Relaxed structures from a DFT study of these cases:
- the reaction MeSO3H → O3SMe* + H* (by O-H scission; MeSO3H = methanesulfonic acid) on amorphous HfO2 with 6.7 OH per nm²
- the reaction OH* + MeSO3H → O3SMe* + H2O (MeSO3H = methanesulfonic acid) on amorphous HfO2 with 6.7 OH per nm²
- methanesulfonic acid adsorbed on amorphous HfO2 with 6.7 OH per nm²

They can include metastable forms and reference structures, such as a clean host or a free molecule. Learned potentials proposed many of the starting structures, and made any amorphous part.

A slab (CH16Hf28O65S), relaxed in r2SCAN+rVV10 with the first 49 atoms held:
111
Lattice="11.0452 0 0 -0.3012 10.8186 0 0 0 32.5" pbc="T T F"
H 3.936 6.808 6
O 4.146 7.474 6.655
H 0.503 1.544 7.021
H 2.618 3.776 7.006
O 1.034 0.885 7.479
O 1.971 3.436 7.627
H 6.892 8.544 7.691
O 1.544 9.102 7.87
O 9.528 8.735 8.066
Hf 3.057 7.979 8.209
H 4.377 10.627 8.22
O 2.018 6.307 8.3
O 4.565 9.685 8.312
O 6.901 8.256 8.61
Hf -0.088 9.996 8.558
O 10.165 4.413 8.75
Hf 2.333 1.742 8.914
O 4.261 1.958 8.916
Hf 1.026 4.792 8.981
H 6.879 6.044 8.958
O 9.872 0.572 9.287
O 6.962 5.309 9.578
O 7.57 2.533 9.751
Hf 8.725 8.243 9.782
O 1.72 0.124 9.932
Hf 5.617 9.168 10.042
O 1.548 3.061 10.13
Hf 8.717 4.309 10.109
O 3.958 7.954 10.117
Hf 5.618 2.347 10.356
O 9.403 6.454 10.39
O 10.53 9.066 10.431
O 5.564 0.263 10.567
Hf 8.797 1.012 10.78
O 7.66 9.826 10.836
O 0.983 5.385 10.872
O 5.046 4.194 10.951
O 6.887 7.56 10.973
O 9.74 2.813 11.216
Hf 6.206 5.764 11.69
O 1.466 8.172 11.661
Hf 0.732 10.249 11.7
Hf -0.152 6.857 11.828
Hf 0.517 3.438 11.92
O 7.726 4.499 11.956
O 4.279 2.08 12.061
O 6.846 1.814 12.203
Hf 3.387 7.977 12.179
O 5.192 9.052 12.168
O 9.954 0.158 12.264
O 0.977 1.474 12.338
O 4.174 6.111 12.331
O 2.797 10.172 12.55
Hf 5.155 0.302 12.637
O 10.297 5.036 12.595
Hf 7.383 8.698 12.742
Hf 4.029 4.006 12.772
O 9.413 8.087 12.784
O 2.092 3.854 13.157
O 6.733 6.889 13.476
O 6.686 10.458 13.488
Hf 7.475 3.124 13.617
O 5.768 4.246 13.639
O 0.454 9.899 13.729
O 0.4 6.867 13.913
Hf 10.783 1.056 13.986
O -0.078 3.149 14.224
O 3.027 8.102 14.241
O 8.858 1.723 14.258
O 4.419 0.17 14.527
Hf 10.221 5.151 14.579
Hf 10.159 8.594 14.744
O 8.277 4.7 14.807
O 7.958 8.77 14.807
Hf 2.255 10.084 14.757
H 5.817 4.882 14.969
O 3.21 5.168 14.996
Hf 7.918 0.123 15.139
O 1.567 1.216 15.069
O 6.562 1.855 15.091
Hf 1.844 3.305 15.151
O 3.89 2.849 15.323
Hf 7.428 6.707 15.39
Hf 1.933 6.8 15.366
O 9.636 10.517 15.392
O 9.467 6.838 15.608
O 0.754 5.047 15.807
O 5.881 5.329 15.894
O 1.007 8.601 15.861
Hf 4.951 1.303 16.116
Hf 4.169 4.593 16.738
O 3.119 10.663 16.707
O 6.245 10.674 16.695
O 6.746 7.747 16.946
H 6.188 9.739 16.984
O 3.012 6.415 17.145
O 2.326 3.576 17.24
H 2.528 10.7 17.464
O 5.067 2.797 17.574
H 1.657 4.155 17.623
H 6.639 7.328 17.815
H 3.192 6.911 17.946
H 5.671 2.966 18.327
O 4.801 5.326 18.667
O 6.906 6.286 19.401
O 6.553 3.856 19.525
S 5.986 5.191 19.594
C 5.261 5.371 21.195
H 4.528 4.581 21.337
H 4.796 6.352 21.259
H 6.065 5.283 21.924

A slab (CH18Hf28O66S), relaxed in r2SCAN+rVV10 with the first 49 atoms held:
114
Lattice="11.0452 0 0 -0.3012 10.8186 0 0 0 32.5" pbc="T T F"
H 3.936 6.808 6
O 4.147 7.473 6.655
H 0.503 1.544 7.021
H 2.618 3.776 7.005
O 1.034 0.885 7.479
O 1.971 3.436 7.627
H 6.892 8.544 7.691
O 1.544 9.102 7.869
O 9.528 8.735 8.066
Hf 3.057 7.979 8.209
H 4.377 10.627 8.22
O 2.018 6.307 8.3
O 4.565 9.685 8.312
O 6.901 8.257 8.61
Hf -0.088 9.996 8.559
O 10.165 4.413 8.75
Hf 2.333 1.742 8.914
O 4.261 1.958 8.916
Hf 1.026 4.792 8.981
H 6.879 6.044 8.958
O 9.872 0.572 9.287
O 6.962 5.309 9.578
O 7.571 2.533 9.751
Hf 8.725 8.243 9.782
O 1.72 0.124 9.932
Hf 5.617 9.168 10.042
O 1.548 3.061 10.13
Hf 8.717 4.309 10.109
O 3.958 7.954 10.117
Hf 5.618 2.347 10.356
O 9.403 6.454 10.389
O 10.53 9.066 10.431
O 5.564 0.263 10.567
Hf 8.797 1.012 10.78
O 7.66 9.826 10.836
O 0.983 5.385 10.872
O 5.046 4.194 10.951
O 6.887 7.56 10.973
O 9.74 2.813 11.216
Hf 6.206 5.764 11.69
O 1.466 8.172 11.661
Hf 0.733 10.249 11.7
Hf -0.152 6.857 11.828
Hf 0.517 3.438 11.92
O 7.726 4.499 11.956
O 4.279 2.079 12.061
O 6.846 1.814 12.203
Hf 3.387 7.977 12.179
O 5.192 9.052 12.168
O 9.992 0.17 12.233
O 1.01 1.5 12.35
O 4.188 6.124 12.349
Hf 5.183 0.292 12.643
O 10.285 5.049 12.595
O 2.798 10.178 12.552
Hf 4.028 3.963 12.794
O 9.406 8.107 12.787
Hf 7.381 8.729 12.754
O 2.063 4.019 13.15
O 6.759 6.897 13.467
O 6.697 10.467 13.543
Hf 7.475 3.131 13.605
O 5.788 4.275 13.617
O 0.463 9.911 13.72
O 0.377 6.879 13.925
Hf 10.782 1.071 13.974
O 8.845 1.725 14.221
O -0.081 3.168 14.197
O 2.998 8.119 14.252
O 4.447 0.101 14.533
Hf 10.213 5.156 14.579
Hf 10.153 8.596 14.732
O 8.268 4.714 14.792
Hf 2.247 10.086 14.752
O 3.835 2.838 14.854
H 5.785 4.897 14.937
O 7.957 8.759 14.854
O 1.542 1.26 15.079
O 6.525 1.826 15.147
Hf 1.832 3.357 15.099
O 3.216 5.281 15.11
Hf 7.961 0.164 15.24
Hf 7.43 6.704 15.347
O 9.658 10.511 15.329
Hf 1.888 6.832 15.383
O 9.461 6.838 15.627
O 0.737 5.036 15.823
O 5.872 5.372 15.844
Hf 4.749 1.514 15.934
O 0.983 8.649 15.865
O 3.368 0.017 16.7
O 6.191 10.188 16.669
H 6.261 9.114 16.765
Hf 4.182 4.902 16.878
O 6.547 7.74 16.887
O 8.567 1.186 17.136
O 2.492 3.533 17.156
O 2.826 6.56 17.251
H 2.718 0.191 17.387
O 5.054 3.037 17.404
H 5.973 7.254 17.51
H 1.77 3.98 17.614
H 6.289 10.559 17.582
H 5.97 3.118 17.752
H 2.961 7.101 18.032
O 7.626 3.116 18.313
S 7.951 1.702 18.384
O 4.981 5.865 18.464
O 6.821 0.861 18.789
H 5.697 5.442 18.947
H 10.069 2.118 19.297
C 9.215 1.516 19.601
H 9.485 0.464 19.657
H 8.817 1.865 20.551
